Relaxed structures from a DFT study of benzotriazole adsorbed on amorphous SiO2 with 4.1 OH per nm²

They can include metastable forms and reference structures, such as a clean host or a free molecule. Learned potentials proposed many of the starting structures, and made any amorphous part.

A slab (C6H17N3O60Si29), relaxed in r2SCAN+rVV10 with the first 34 atoms held:
115
Lattice="12.0481 0 0 -0.1842 12.0409 0 0 0 32" pbc="T T F"
H 6.495 8.504 5
H 1.397 2.37 5.221
H 5.891 4.253 5.189
H 11.44 11.547 5.236
O 0.269 11.591 5.618
O 0.771 2.226 5.933
O 8.161 3.645 6.092
H 10.633 4.226 6.212
Si 6.606 3.958 6.436
Si 6.571 8.685 6.449
Si 0.771 0.764 6.654
O 7.192 10.182 6.744
H 2.94 4.14 6.884
Si 9.444 3.98 7.027
O 5.941 2.668 7.147
O 7.549 7.546 7.092
O 5.076 8.57 7.086
O 2.237 0.405 7.21
O 6.488 5.182 7.481
O 9.145 0.083 7.704
O 11.695 0.874 7.784
O 9.067 5.368 7.81
O 3.884 10.753 7.875
O 9.703 2.679 7.951
Si 7.654 6.183 7.968
Si 7.948 10.878 8
Si 3.326 0.06 8.346
Si 10.2 1.178 8.301
Si 4.285 9.267 8.312
O 8.806 9.659 8.647
O 2.967 8.441 8.835
O 6.863 11.426 9.101
O 5.329 9.28 9.562
O 2.308 11.819 9.685
Si 3.023 4.299 8.331
O 3.02 5.894 8.467
O 4.469 1.166 8.664
Si 5.37 2.514 8.671
O 4.392 3.749 8.989
O 1.818 3.593 9.159
O 7.316 6.414 9.537
Si 2.839 7.022 9.579
O 6.53 2.619 9.817
O 10.364 1.097 9.901
Si 9.196 9.467 10.212
O 1.393 6.772 10.276
O 11.737 3.283 10.548
O 10.689 9.982 10.478
O 4.116 7.042 10.595
Si 1.301 3.325 10.671
O 8.997 7.953 10.706
Si 7.118 11.493 10.704
O 9.057 3.185 10.759
Si 10.463 2.364 10.916
Si 4.955 8.409 10.912
O 7.988 0.861 11.024
Si 7.631 2.432 11.001
Si 7.65 7.082 10.966
Si 1.998 0.288 11.13
O 8.175 10.352 11.098
O 1.95 1.922 11.226
O 0.327 11.788 11.365
O 6.398 7.995 11.49
O 1.699 4.579 11.652
O 5.875 11.353 11.733
Si 1.177 6.13 11.761
O 3.974 9.297 11.839
Si 11.415 10.571 11.794
O 7.935 6.062 12.181
O 2.752 11.67 12.294
O 10.734 1.83 12.406
O 11.736 6.127 12.409
O 0.238 9.332 12.352
O 7.171 2.759 12.518
O 1.972 7.217 12.684
O 10.33 11.207 12.83
Si 3.378 10.304 12.954
H 4.718 2.715 13.075
H 5.814 4.92 13.273
Si 1.179 8.479 13.361
Si 5.97 11.312 13.385
Si 10.342 0.672 13.474
C 4.268 3.515 13.644
H 8.048 10.503 13.619
Si 8.271 6.515 13.727
O 9.726 7.248 13.711
O 8.784 0.933 13.819
C 4.867 4.752 13.771
Si 7.444 1.866 13.884
Si 11.204 6.631 13.89
O 2.295 9.524 13.878
O 7.141 10.292 13.872
O 4.578 10.722 13.933
O 6.257 0.764 13.957
H 2.2 1.412 14.024
H 7.1 8.42 14.126
C 3.045 3.368 14.289
O 7.139 7.474 14.339
N 2.144 2.356 14.381
O 0.181 7.789 14.435
C 4.29 5.798 14.523
O 8.376 5.178 14.646
H 4.834 6.73 14.604
O 11.313 0.707 14.744
O 11.059 5.418 14.943
H 11.777 1.531 15
C 2.432 4.417 14.995
H 9.283 5.04 14.985
N 1.052 2.746 15.051
H 7.609 3.736 15.06
C 3.067 5.653 15.143
O 7.381 2.792 15.176
H 11.849 4.902 15.268
N 1.207 3.977 15.425
H 2.61 6.453 15.711

A slab (C6H17N3O60Si29), relaxed in r2SCAN+rVV10 with the first 34 atoms held:
115
Lattice="12.0481 0 0 -0.1842 12.0409 0 0 0 32" pbc="T T F"
H 6.495 8.504 5
H 1.397 2.37 5.221
H 5.891 4.253 5.189
H 11.44 11.547 5.236
O 0.269 11.591 5.618
O 0.771 2.226 5.933
O 8.161 3.645 6.092
H 10.633 4.226 6.212
Si 6.606 3.958 6.436
Si 6.571 8.685 6.449
Si 0.771 0.764 6.654
O 7.192 10.182 6.744
H 2.94 4.14 6.884
Si 9.444 3.98 7.027
O 5.941 2.668 7.147
O 7.549 7.546 7.092
O 5.076 8.57 7.086
O 2.237 0.405 7.21
O 6.488 5.182 7.481
O 9.145 0.083 7.704
O 11.695 0.874 7.784
O 9.067 5.368 7.81
O 3.884 10.753 7.875
O 9.703 2.679 7.951
Si 7.654 6.183 7.968
Si 7.948 10.878 8
Si 3.326 0.06 8.346
Si 10.2 1.178 8.301
Si 4.285 9.267 8.312
O 8.806 9.659 8.647
O 2.967 8.441 8.835
O 6.863 11.426 9.101
O 5.329 9.28 9.562
O 2.308 11.819 9.685
Si 3.019 4.298 8.332
O 3.018 5.894 8.466
O 4.47 1.166 8.664
Si 5.369 2.515 8.67
O 4.389 3.749 8.988
O 1.815 3.595 9.164
O 7.312 6.416 9.535
Si 2.848 7.022 9.58
O 6.527 2.626 9.817
O 10.364 1.097 9.899
Si 9.197 9.468 10.214
O 1.411 6.772 10.292
O 10.689 9.979 10.49
O 11.741 3.28 10.559
O 4.128 7.04 10.59
Si 1.306 3.316 10.678
O 8.996 7.953 10.704
Si 7.119 11.494 10.705
O 9.054 3.189 10.754
Si 10.459 2.365 10.911
Si 4.959 8.41 10.914
O 7.985 0.866 11.015
Si 7.628 2.437 10.999
Si 7.648 7.085 10.962
Si 2.004 0.282 11.135
O 8.18 10.358 11.101
O 1.961 1.916 11.225
O 0.334 11.779 11.364
O 6.405 8.008 11.488
O 1.716 4.564 11.663
O 5.878 11.356 11.739
Si 1.192 6.114 11.767
O 3.975 9.287 11.847
Si 11.435 10.556 11.801
O 7.92 6.059 12.175
O 0.266 9.308 12.334
O 2.762 11.658 12.289
O 10.711 1.822 12.397
O 11.734 6.121 12.376
O 7.179 2.749 12.525
O 1.984 7.175 12.723
O 10.379 11.198 12.864
Si 3.371 10.293 12.96
Si 1.182 8.453 13.368
Si 5.959 11.316 13.391
Si 10.347 0.673 13.477
Si 8.249 6.519 13.716
O 9.71 7.245 13.692
H 8.037 10.533 13.676
O 8.772 0.861 13.801
H 3.186 1.875 13.836
Si 7.463 1.837 13.872
Si 11.182 6.612 13.852
O 2.292 9.506 13.885
O 7.126 10.299 13.891
O 4.568 10.725 13.939
O 6.239 0.774 13.965
H 7.08 8.434 14.107
N 2.741 2.666 14.28
O 7.136 7.492 14.338
H 5.428 3.808 14.385
O 0.148 7.773 14.418
N 1.413 2.654 14.462
H 0.006 1.407 14.691
C 3.287 3.825 14.737
O 8.346 5.196 14.66
O 11.256 0.854 14.784
C 4.578 4.346 14.776
O 11.023 5.373 14.874
H 7.694 3.711 15.037
N 1.067 3.762 15.04
H 11.719 4.658 14.968
H 9.27 5.053 14.957
O 7.451 2.77 15.164
C 2.183 4.527 15.246
C 4.712 5.584 15.37
H 5.69 6.04 15.431
C 2.331 5.78 15.851
C 3.609 6.289 15.9
H 1.481 6.311 16.257
H 3.784 7.255 16.357

A slab (C6H17N3O60Si29), relaxed in r2SCAN+rVV10 with the first 34 atoms held:
115
Lattice="12.0481 0 0 -0.1842 12.0409 0 0 0 32" pbc="T T F"
H 6.495 8.504 5
H 1.397 2.37 5.221
H 5.891 4.253 5.189
H 11.44 11.547 5.236
O 0.269 11.591 5.618
O 0.771 2.226 5.933
O 8.161 3.645 6.092
H 10.633 4.226 6.212
Si 6.606 3.958 6.436
Si 6.571 8.685 6.449
Si 0.771 0.764 6.654
O 7.192 10.182 6.744
H 2.94 4.14 6.884
Si 9.444 3.98 7.027
O 5.941 2.668 7.147
O 7.549 7.546 7.092
O 5.076 8.57 7.086
O 2.237 0.405 7.21
O 6.488 5.182 7.481
O 9.145 0.083 7.704
O 11.695 0.874 7.784
O 9.067 5.368 7.81
O 3.884 10.753 7.875
O 9.703 2.679 7.951
Si 7.654 6.183 7.968
Si 7.948 10.878 8
Si 3.326 0.06 8.346
Si 10.2 1.178 8.301
Si 4.285 9.267 8.312
O 8.806 9.659 8.647
O 2.967 8.441 8.835
O 6.863 11.426 9.101
O 5.329 9.28 9.562
O 2.308 11.819 9.685
Si 3.013 4.294 8.333
O 3.018 5.891 8.458
O 4.473 1.163 8.661
Si 5.365 2.515 8.665
O 4.383 3.744 8.989
O 1.808 3.599 9.17
O 7.32 6.422 9.534
Si 2.857 7.019 9.571
O 6.54 2.631 9.79
O 10.351 1.091 9.903
Si 9.205 9.475 10.215
O 1.415 6.779 10.279
O 10.686 10.005 10.511
O 11.737 3.256 10.572
O 4.14 7.03 10.577
Si 1.304 3.305 10.685
O 9.007 7.96 10.712
Si 7.116 11.488 10.701
O 9.053 3.173 10.796
Si 10.459 2.342 10.939
Si 4.965 8.402 10.914
O 7.962 0.864 11.023
Si 7.612 2.436 10.993
Si 7.66 7.085 10.961
Si 2.02 0.278 11.145
O 8.184 10.36 11.104
O 1.97 1.914 11.231
O 0.345 11.787 11.392
O 6.414 8 11.492
O 1.688 4.569 11.664
Si 1.179 6.122 11.747
O 5.877 11.318 11.73
Si 11.425 10.585 11.829
O 3.983 9.251 11.869
O 7.936 6.039 12.156
O 2.797 11.611 12.243
O 11.708 6.16 12.334
O 10.725 1.806 12.429
O 0.232 9.319 12.369
O 7.088 2.756 12.493
O 1.963 7.171 12.721
O 10.372 11.229 12.9
Si 3.371 10.275 12.97
Si 1.172 8.455 13.371
Si 5.966 11.258 13.373
Si 10.287 0.696 13.529
H 8.044 10.428 13.552
Si 8.242 6.429 13.716
O 9.691 7.182 13.74
O 8.701 0.943 13.768
Si 7.362 1.858 13.843
Si 11.189 6.614 13.826
O 6.19 0.729 13.947
O 2.289 9.489 13.89
O 7.15 10.269 13.879
O 4.587 10.673 13.946
H 7.013 8.274 14.156
O 7.098 7.336 14.381
O 0.147 7.756 14.424
O 8.38 5.063 14.596
H 4.548 1.246 14.701
O 11.1 5.323 14.815
O 11.001 0.888 14.936
H 9.296 4.896 14.883
N 2.613 0.672 15.001
N 3.629 1.543 15.026
H 7.543 3.693 15.041
H 11.979 0.87 15.108
O 7.201 2.779 15.14
H 11.902 4.846 15.07
N 1.552 1.258 15.46
C 3.228 2.748 15.509
H 4.913 4.116 15.494
C 3.865 3.972 15.721
C 1.869 2.547 15.801
C 3.081 4.981 16.244
C 1.096 3.564 16.367
H 3.524 5.953 16.423
C 1.723 4.78 16.577
H 0.066 3.383 16.654
H 1.17 5.599 17.021
